Relaxed crystal structures

CsAcTe2 (R-3m), relaxed in r2SCAN+rVV10:
{"group": "R-3m", "cell": {"a": 4.868, "c": 26.644}, "sites": [["Cs", "3a", 0, 0, 0], ["Ac", "3b", 0, 0, 0.5], ["Te", "6c", 0, 0, 0.235]]}
